Relaxed structures from a DFT study of Co on Rh's site at the 1/2⟨110⟩ 60° dislocation in Rh (Fm-3m)

They can include metastable forms and reference structures, such as a clean host or a free molecule. Learned potentials proposed many of the starting structures, and made any amorphous part.

The defect in the dipole's cell (CoRh629, net moment 2.1 μB), relaxed in PBEsol with the first 423 atoms held:
630
Lattice="40.6923 0 -0.6684 1.2043 26.2167 0.6924 0 0 8.0214" pbc="T T T"
Rh 19.523 1.009 -0.283
Rh 39.639 9.877 -0.299
Rh 25.884 3.016 -0.175
Rh 21.156 3.115 -0.21
Rh 22.783 5.244 -0.15
Rh 38.204 7.618 -0.202
Rh 35.098 9.699 -0.171
Rh 36.579 11.949 -0.233
Rh 33.828 0.95 -0.06
Rh 30.61 3.037 -0.112
Rh 35.337 3.162 -0.056
Rh 27.461 5.187 -0.125
Rh 32.133 5.243 -0.098
Rh 36.815 5.379 -0.078
Rh 24.398 7.395 -0.107
Rh 29.011 7.377 -0.102
Rh 19.806 7.525 -0.113
Rh 33.62 7.463 -0.122
Rh 38.6 1.124 0.007
Rh 40.088 3.338 0.003
Rh 2.021 7.829 0.24
Rh 0.868 5.543 0.703
Rh 38.303 25.131 0.701
Rh 2.701 1.299 0.774
Rh 40.088 20.876 0.786
Rh 41.566 23.092 0.764
Rh 7.524 1.367 0.937
Rh 4.237 3.482 0.891
Rh 40.325 14.306 0.942
Rh 38.699 18.637 0.91
Rh 17.13 1.117 1.041
Rh 12.33 1.321 1.006
Rh 9.119 3.534 1.036
Rh 40.47 7.722 1.049
Rh 38.845 12.043 1.031
Rh 23.523 3.05 1.142
Rh 18.78 3.206 1.115
Rh 13.991 3.427 1.091
Rh 5.761 5.64 1.101
Rh 37.373 9.78 1.11
Rh 28.246 3.013 1.191
Rh 25.124 5.201 1.198
Rh 29.797 5.202 1.227
Rh 20.435 5.313 1.179
Rh 34.471 5.305 1.249
Rh 15.682 5.508 1.171
Rh 10.679 5.668 1.161
Rh 22.096 7.448 1.227
Rh 26.704 7.371 1.234
Rh 31.317 7.41 1.23
Rh 35.918 7.533 1.186
Rh 17.535 7.624 1.223
Rh 13.092 7.872 1.235
Rh 36.211 1.033 1.312
Rh 32.972 3.09 1.255
Rh 37.709 3.246 1.306
Rh 39.172 5.462 1.281
Rh 8.712 7.89 1.279
Rh 19.139 9.757 1.275
Rh 14.644 9.988 1.295
Rh 10.167 10.113 1.344
Rh 16.198 12.118 1.341
Rh 4.257 7.856 1.431
Rh 5.706 10.07 1.444
Rh 7.198 12.293 1.428
Rh 11.697 12.292 1.371
Rh 13.247 14.443 1.402
Rh 8.709 14.504 1.432
Rh 14.805 16.59 1.442
Rh 2.382 25.305 1.436
Rh 2.685 12.212 1.54
Rh 4.172 14.444 1.496
Rh 1.112 16.556 1.548
Rh 5.676 16.668 1.478
Rh 10.244 16.691 1.451
Rh 16.405 18.732 1.489
Rh 2.59 18.792 1.498
Rh 7.199 18.879 1.478
Rh 11.812 18.861 1.483
Rh 4.077 21.012 1.474
Rh 13.427 21.012 1.526
Rh 8.749 21.069 1.501
Rh 5.6 23.218 1.488
Rh 7.151 25.407 1.544
Rh 1.209 9.975 1.613
Rh 15.054 23.141 1.586
Rh 10.326 23.24 1.551
Rh 11.919 25.398 1.622
Rh 16.687 25.248 1.658
Rh 35.906 25.035 1.999
Rh 0.304 1.219 2.051
Rh 1.797 3.434 2.077
Rh 39.194 23.009 2.075
Rh 40.692 25.222 2.07
Rh 5.11 1.342 2.204
Rh 40.986 18.722 2.196
Rh 9.931 1.367 2.315
Rh 6.673 3.512 2.323
Rh 3.327 5.594 2.303
Rh 41.111 12.137 2.288
Rh 39.531 16.474 2.272
Rh 19.523 1.009 2.391
Rh 14.732 1.227 2.363
Rh 16.392 3.313 2.441
Rh 11.568 3.517 2.406
Rh 39.639 9.877 2.374
Rh 36.579 11.949 2.441
Rh 38.059 14.212 2.351
Rh 25.884 3.016 2.499
Rh 21.156 3.115 2.464
Rh 22.783 5.244 2.524
Rh 27.461 5.187 2.549
Rh 18.073 5.403 2.511
Rh 13.223 5.612 2.504
Rh 8.193 5.663 2.482
Rh 38.204 7.618 2.472
Rh 35.098 9.699 2.502
Rh 33.828 0.95 2.613
Rh 30.61 3.037 2.562
Rh 35.337 3.162 2.617
Rh 32.133 5.243 2.576
Rh 36.815 5.379 2.596
Rh 24.398 7.395 2.567
Rh 29.011 7.377 2.572
Rh 19.806 7.525 2.561
Rh 33.62 7.463 2.552
Rh 15.296 7.746 2.563
Rh 10.905 7.923 2.589
Rh 16.886 9.868 2.619
Rh 38.6 1.124 2.681
Rh 40.088 3.338 2.677
Rh 6.492 7.859 2.666
Rh 7.936 10.096 2.723
Rh 12.404 10.082 2.652
Rh 18.446 12.002 2.666
Rh 13.949 12.223 2.691
Rh 9.446 12.31 2.731
Rh 15.511 14.36 2.73
Rh 4.946 12.263 2.812
Rh 6.442 14.485 2.795
Rh 10.978 14.492 2.751
Rh 3.393 16.621 2.843
Rh 7.96 16.694 2.798
Rh 12.528 16.655 2.783
Rh 4.893 18.845 2.82
Rh 14.114 18.809 2.823
Rh 9.506 18.885 2.816
Rh 1.739 20.95 2.801
Rh 6.413 21.054 2.822
Rh 3.238 23.165 2.794
Rh 4.764 25.371 2.82
Rh 2.021 7.829 2.913
Rh 3.464 10.04 2.855
Rh 1.901 14.385 2.884
Rh 15.775 20.943 2.871
Rh 11.086 21.055 2.852
Rh 17.43 23.051 2.935
Rh 7.963 23.243 2.859
Rh 12.687 23.206 2.908
Rh 9.538 25.418 2.928
Rh 19.08 25.14 3.009
Rh 14.3 25.339 2.979
Rh 2.701 1.299 3.447
Rh 0.868 5.543 3.376
Rh 41.566 23.092 3.438
Rh 38.303 25.131 3.375
Rh 40.088 20.876 3.459
Rh 7.524 1.367 3.611
Rh 4.237 3.482 3.565
Rh 40.325 14.306 3.616
Rh 38.699 18.637 3.584
Rh 17.13 1.117 3.714
Rh 12.33 1.321 3.679
Rh 9.119 3.534 3.71
Rh 40.47 7.722 3.722
Rh 38.845 12.043 3.705
Rh 23.523 3.05 3.816
Rh 18.78 3.206 3.788
Rh 13.991 3.427 3.765
Rh 15.682 5.508 3.845
Rh 5.761 5.64 3.775
Rh 10.679 5.668 3.835
Rh 37.373 9.78 3.784
Rh 28.247 3.013 3.864
Rh 32.972 3.09 3.929
Rh 25.124 5.201 3.871
Rh 29.797 5.202 3.901
Rh 20.435 5.313 3.852
Rh 34.471 5.305 3.923
Rh 22.096 7.448 3.901
Rh 26.704 7.371 3.908
Rh 31.317 7.41 3.904
Rh 35.918 7.533 3.86
Rh 17.535 7.624 3.897
Rh 13.092 7.872 3.909
Rh 19.139 9.757 3.949
Rh 36.211 1.033 3.985
Rh 37.709 3.246 3.98
Rh 39.172 5.462 3.955
Rh 8.712 7.89 3.953
Rh 14.644 9.988 3.969
Rh 10.167 10.113 4.018
Rh 16.198 12.118 4.015
Rh 11.697 12.292 4.044
Rh 4.257 7.856 4.105
Rh 5.706 10.07 4.117
Rh 7.198 12.293 4.102
Rh 13.247 14.443 4.076
Rh 8.709 14.504 4.106
Rh 14.805 16.59 4.116
Rh 10.244 16.691 4.125
Rh 4.077 21.012 4.148
Rh 2.382 25.305 4.11
Rh 2.685 12.212 4.213
Rh 4.172 14.444 4.17
Rh 1.112 16.556 4.222
Rh 5.676 16.668 4.152
Rh 16.405 18.732 4.162
Rh 2.59 18.792 4.172
Rh 7.199 18.879 4.152
Rh 11.812 18.861 4.156
Rh 13.427 21.012 4.2
Rh 8.749 21.069 4.175
Rh 5.6 23.218 4.161
Rh 10.326 23.24 4.225
Rh 7.151 25.407 4.217
Rh 1.209 9.975 4.286
Rh 15.054 23.141 4.26
Rh 16.687 25.248 4.332
Rh 11.919 25.398 4.295
Rh 0.304 1.219 4.725
Rh 39.194 23.009 4.749
Rh 35.906 25.035 4.672
Rh 40.692 25.222 4.744
Rh 1.797 3.434 4.751
Rh 5.11 1.342 4.877
Rh 39.531 16.474 4.946
Rh 40.986 18.722 4.87
Rh 14.732 1.227 5.036
Rh 9.931 1.367 4.989
Rh 6.672 3.512 4.996
Rh 3.327 5.594 4.977
Rh 39.639 9.877 5.048
Rh 41.111 12.137 4.962
Rh 38.059 14.212 5.025
Rh 19.523 1.009 5.065
Rh 21.156 3.115 5.138
Rh 16.392 3.313 5.115
Rh 11.568 3.517 5.079
Rh 38.204 7.618 5.146
Rh 36.579 11.949 5.114
Rh 25.884 3.016 5.173
Rh 30.61 3.037 5.236
Rh 22.783 5.244 5.198
Rh 27.461 5.187 5.223
Rh 32.133 5.243 5.25
Rh 18.073 5.403 5.184
Rh 13.223 5.612 5.177
Rh 8.193 5.663 5.156
Rh 24.398 7.395 5.241
Rh 29.011 7.377 5.246
Rh 19.806 7.525 5.234
Rh 33.62 7.463 5.226
Rh 15.296 7.746 5.237
Rh 35.098 9.699 5.176
Rh 33.828 0.95 5.287
Rh 35.337 3.162 5.291
Rh 40.088 3.338 5.35
Rh 36.815 5.379 5.27
Rh 6.492 7.859 5.34
Rh 10.905 7.923 5.263
Rh 16.886 9.868 5.293
Rh 12.404 10.082 5.325
Rh 18.446 12.002 5.34
Rh 38.6 1.124 5.354
Rh 7.936 10.096 5.397
Rh 13.949 12.223 5.365
Rh 9.446 12.31 5.404
Rh 15.511 14.36 5.403
Rh 10.978 14.492 5.425
Rh 3.464 10.04 5.529
Rh 4.946 12.263 5.486
Rh 6.442 14.485 5.469
Rh 3.393 16.621 5.517
Rh 7.96 16.694 5.472
Rh 12.528 16.655 5.456
Rh 4.893 18.845 5.494
Rh 14.114 18.809 5.497
Rh 9.506 18.885 5.49
Rh 1.739 20.95 5.475
Rh 15.775 20.943 5.544
Rh 6.413 21.054 5.496
Rh 11.086 21.055 5.526
Rh 3.238 23.165 5.468
Rh 7.963 23.243 5.533
Rh 4.764 25.371 5.494
Rh 2.021 7.829 5.587
Rh 1.901 14.385 5.557
Rh 17.43 23.051 5.608
Rh 12.687 23.206 5.582
Rh 9.538 25.418 5.602
Rh 19.08 25.14 5.682
Rh 14.3 25.339 5.653
Rh 0.868 5.543 6.05
Rh 38.303 25.131 6.049
Rh 2.701 1.299 6.121
Rh 40.088 20.876 6.133
Rh 41.566 23.092 6.112
Rh 4.237 3.482 6.239
Rh 7.524 1.367 6.284
Rh 40.325 14.306 6.29
Rh 38.699 18.637 6.258
Rh 17.13 1.117 6.388
Rh 12.33 1.321 6.353
Rh 13.991 3.427 6.438
Rh 9.119 3.534 6.383
Rh 5.761 5.64 6.449
Rh 40.47 7.722 6.396
Rh 38.845 12.043 6.378
Rh 23.523 3.05 6.489
Rh 28.247 3.013 6.538
Rh 18.78 3.206 6.462
Rh 25.124 5.201 6.545
Rh 20.435 5.313 6.526
Rh 15.682 5.508 6.518
Rh 10.679 5.668 6.509
Rh 35.918 7.533 6.533
Rh 37.373 9.78 6.457
Rh 32.972 3.09 6.603
Rh 29.797 5.202 6.575
Rh 34.471 5.305 6.596
Rh 39.172 5.462 6.629
Rh 22.096 7.448 6.574
Rh 26.704 7.371 6.581
Rh 31.317 7.41 6.577
Rh 17.535 7.624 6.571
Rh 8.712 7.89 6.627
Rh 13.092 7.872 6.583
Rh 19.139 9.757 6.622
Rh 14.644 9.988 6.643
Rh 36.211 1.033 6.659
Rh 37.709 3.246 6.654
Rh 10.167 10.113 6.691
Rh 16.198 12.118 6.689
Rh 11.697 12.292 6.718
Rh 4.257 7.856 6.778
Rh 5.706 10.071 6.791
Rh 7.198 12.293 6.775
Rh 4.172 14.444 6.843
Rh 13.247 14.443 6.75
Rh 8.709 14.504 6.78
Rh 14.805 16.59 6.79
Rh 5.676 16.668 6.826
Rh 10.244 16.691 6.799
Rh 16.405 18.732 6.836
Rh 2.59 18.792 6.846
Rh 7.199 18.879 6.826
Rh 11.812 18.861 6.83
Rh 4.077 21.012 6.821
Rh 8.749 21.069 6.848
Rh 5.6 23.218 6.835
Rh 2.382 25.305 6.784
Rh 2.685 12.212 6.887
Rh 1.112 16.556 6.895
Rh 13.427 21.012 6.874
Rh 15.054 23.141 6.934
Rh 10.326 23.24 6.898
Rh 7.151 25.407 6.891
Rh 1.209 9.975 6.96
Rh 16.687 25.248 7.006
Rh 11.919 25.398 6.969
Rh 35.906 25.035 7.346
Rh 0.304 1.219 7.398
Rh 1.797 3.434 7.424
Rh 39.194 23.009 7.422
Rh 40.692 25.222 7.417
Rh 40.986 18.722 7.544
Rh 5.11 1.342 7.551
Rh 41.111 12.137 7.635
Rh 39.531 16.474 7.62
Rh 14.732 1.227 7.71
Rh 9.931 1.367 7.662
Rh 6.672 3.512 7.67
Rh 3.327 5.594 7.651
Rh 38.059 14.212 7.698
Rh 16.392 3.313 7.788
Rh 11.568 3.517 7.753
Rh 8.193 5.663 7.829
Rh 18.073 5.403 7.858
Rh 13.223 5.612 7.851
Rh 15.296 7.746 7.911
Rh 10.905 7.924 7.936
Rh 6.492 7.859 8.014
Rh 16.886 9.868 7.967
Rh 12.404 10.082 7.999
Rh 18.446 12.002 8.014
Rh 13.949 12.223 8.038
Rh 7.936 10.096 8.07
Rh 9.446 12.31 8.078
Rh 15.511 14.36 8.078
Rh 6.442 14.485 8.143
Rh 10.978 14.492 8.1
Rh 7.96 16.694 8.146
Rh 12.528 16.655 8.131
Rh 1.739 20.95 8.149
Rh 3.238 23.165 8.142
Rh 3.464 10.04 8.202
Rh 4.946 12.263 8.16
Rh 1.901 14.385 8.232
Rh 3.393 16.621 8.191
Rh 4.893 18.845 8.168
Rh 14.114 18.809 8.171
Rh 9.506 18.885 8.164
Rh 15.775 20.943 8.219
Rh 6.413 21.054 8.171
Rh 11.086 21.055 8.2
Rh 7.963 23.243 8.207
Rh 4.764 25.371 8.168
Rh 17.43 23.051 8.283
Rh 12.687 23.206 8.256
Rh 14.3 25.339 8.327
Rh 9.538 25.418 8.276
Rh 19.08 25.14 8.357
Rh 29.055 0.845 -0.169
Rh 24.291 0.857 -0.246
Rh 33.526 14.043 -0.163
Rh 25.966 9.564 -0.076
Rh 30.535 9.586 -0.103
Rh 21.406 9.669 -0.066
Rh 27.503 11.751 -0.056
Rh 32.039 11.811 -0.12
Rh 29.015 13.962 -0.052
Rh 22.966 11.818 -0.026
Rh 24.517 13.964 0.006
Rh 26.061 16.141 0.033
Co 27.51 18.334 0.098
Rh 23.147 18.393 0.14
Rh 25.51 20.582 0.216
Rh 30.445 20.611 0.275
Rh 27.082 22.705 0.34
Rh 22.216 22.833 0.284
Rh 23.878 24.935 0.37
Rh 28.679 24.882 0.438
Rh 31.967 22.77 0.483
Rh 33.507 24.954 0.603
Rh 35.342 20.712 0.676
Rh 36.813 22.917 0.706
Rh 37.263 16.378 1.008
Rh 26.671 0.835 1.121
Rh 21.91 0.918 1.07
Rh 35.793 14.118 1.094
Rh 34.185 18.427 1.136
Rh 31.444 0.882 1.229
Rh 32.818 9.635 1.206
Rh 34.31 11.871 1.166
Rh 31.265 13.993 1.238
Rh 32.744 16.216 1.195
Rh 23.683 9.601 1.267
Rh 28.251 9.56 1.251
Rh 25.234 11.762 1.299
Rh 29.77 11.769 1.254
Rh 20.701 11.899 1.32
Rh 26.769 13.943 1.319
Rh 28.27 16.173 1.316
Rh 22.266 14.038 1.36
Rh 17.767 14.257 1.384
Rh 23.819 16.178 1.398
Rh 19.332 16.392 1.431
Rh 25.357 18.322 1.439
Rh 29.687 18.395 1.359
Rh 20.931 18.516 1.485
Rh 22.966 20.648 1.546
Rh 18.135 20.853 1.539
Rh 27.998 20.563 1.555
Rh 24.635 22.736 1.643
Rh 19.816 22.945 1.609
Rh 32.878 20.661 1.745
Rh 29.524 22.734 1.723
Rh 26.277 24.883 1.736
Rh 21.477 25.031 1.687
Rh 31.093 24.908 1.844
Rh 34.41 22.82 1.974
Rh 37.729 20.792 2.102
Rh 36.43 18.533 2.334
Rh 24.291 0.855 2.429
Rh 35.001 16.281 2.437
Rh 29.056 0.846 2.505
Rh 33.526 14.044 2.51
Rh 25.966 9.564 2.598
Rh 30.535 9.588 2.572
Rh 21.406 9.668 2.608
Rh 27.502 11.748 2.617
Rh 22.964 11.814 2.648
Rh 32.039 11.812 2.554
Rh 29.015 13.961 2.62
Rh 30.5 16.189 2.604
Rh 31.942 18.401 2.612
Rh 24.517 13.964 2.679
Rh 20.017 14.142 2.709
Rh 26.051 16.136 2.707
Rh 21.577 16.274 2.755
Rh 17.076 16.501 2.775
Rh 27.507 18.349 2.762
Rh 23.147 18.39 2.806
Rh 18.687 18.634 2.827
Rh 25.505 20.579 2.889
Rh 30.436 20.611 2.947
Rh 20.52 20.751 2.88
Rh 27.083 22.706 3.014
Rh 22.215 22.833 2.958
Rh 23.878 24.935 3.044
Rh 28.68 24.882 3.112
Rh 31.965 22.77 3.156
Rh 33.506 24.953 3.277
Rh 35.339 20.711 3.35
Rh 36.812 22.916 3.38
Rh 21.91 0.917 3.744
Rh 37.263 16.378 3.682
Rh 26.672 0.835 3.795
Rh 34.31 11.871 3.84
Rh 35.793 14.118 3.768
Rh 34.179 18.428 3.811
Rh 31.444 0.882 3.903
Rh 23.683 9.601 3.941
Rh 28.251 9.56 3.925
Rh 32.818 9.635 3.88
Rh 29.768 11.775 3.927
Rh 31.266 13.995 3.91
Rh 32.744 16.217 3.867
Rh 25.234 11.762 3.972
Rh 20.701 11.898 3.994
Rh 26.768 13.939 3.993
Rh 22.265 14.037 4.033
Rh 28.279 16.154 4.001
Rh 17.768 14.257 4.058
Rh 23.815 16.176 4.074
Rh 19.333 16.393 4.105
Rh 25.324 18.322 4.134
Rh 29.718 18.394 4.056
Rh 20.941 18.517 4.16
Rh 22.97 20.646 4.218
Rh 28.005 20.579 4.247
Rh 18.135 20.853 4.213
Rh 24.634 22.737 4.316
Rh 19.816 22.945 4.282
Rh 32.874 20.661 4.418
Rh 29.528 22.736 4.399
Rh 26.277 24.88 4.41
Rh 21.477 25.031 4.36
Rh 31.095 24.909 4.519
Rh 34.409 22.819 4.648
Rh 37.73 20.792 4.775
Rh 36.429 18.533 5.006
Rh 24.291 0.856 5.102
Rh 35 16.281 5.11
Rh 29.056 0.845 5.179
Rh 30.534 9.588 5.244
Rh 32.039 11.812 5.227
Rh 33.526 14.044 5.184
Rh 25.966 9.564 5.272
Rh 21.406 9.668 5.281
Rh 27.502 11.748 5.291
Rh 22.964 11.815 5.321
Rh 29.016 13.959 5.296
Rh 30.504 16.187 5.281
Rh 31.947 18.401 5.298
Rh 24.517 13.964 5.354
Rh 20.017 14.143 5.383
Rh 26.052 16.137 5.382
Rh 21.577 16.275 5.43
Rh 17.076 16.501 5.449
Rh 27.507 18.348 5.449
Rh 23.149 18.392 5.497
Rh 18.686 18.634 5.499
Rh 25.5 20.58 5.559
Rh 30.428 20.606 5.622
Rh 20.522 20.751 5.552
Rh 22.215 22.833 5.631
Rh 27.086 22.704 5.69
Rh 23.878 24.936 5.717
Rh 31.961 22.767 5.83
Rh 28.679 24.88 5.786
Rh 35.341 20.712 6.024
Rh 33.505 24.952 5.95
Rh 36.813 22.916 6.053
Rh 21.91 0.918 6.418
Rh 35.792 14.118 6.442
Rh 37.262 16.378 6.355
Rh 26.671 0.835 6.469
Rh 34.31 11.871 6.513
Rh 32.745 16.215 6.542
Rh 34.186 18.427 6.485
Rh 31.442 0.881 6.576
Rh 23.683 9.601 6.615
Rh 28.251 9.56 6.599
Rh 32.818 9.635 6.554
Rh 25.234 11.762 6.645
Rh 29.77 11.769 6.602
Rh 31.266 13.992 6.585
Rh 20.702 11.899 6.668
Rh 26.768 13.943 6.668
Rh 22.266 14.039 6.707
Rh 17.767 14.257 6.731
Rh 23.82 16.18 6.749
Rh 28.274 16.167 6.683
Rh 19.332 16.392 6.779
Rh 25.363 18.328 6.832
Rh 29.691 18.399 6.756
Rh 20.932 18.516 6.834
Rh 27.978 20.54 6.941
Rh 22.968 20.648 6.894
Rh 18.135 20.853 6.887
Rh 24.635 22.738 6.99
Rh 19.816 22.945 6.956
Rh 21.477 25.031 7.034
Rh 32.877 20.66 7.092
Rh 29.516 22.727 7.072
Rh 26.277 24.883 7.083
Rh 31.091 24.905 7.192
Rh 34.41 22.819 7.322
Rh 37.73 20.792 7.449
Rh 36.431 18.533 7.681
Rh 35.001 16.28 7.785
Rh 30.504 16.184 7.953
Rh 31.946 18.399 7.966
Rh 20.017 14.143 8.057
Rh 21.579 16.275 8.103
Rh 17.076 16.5 8.123
Rh 18.684 18.634 8.174
Rh 20.521 20.751 8.227
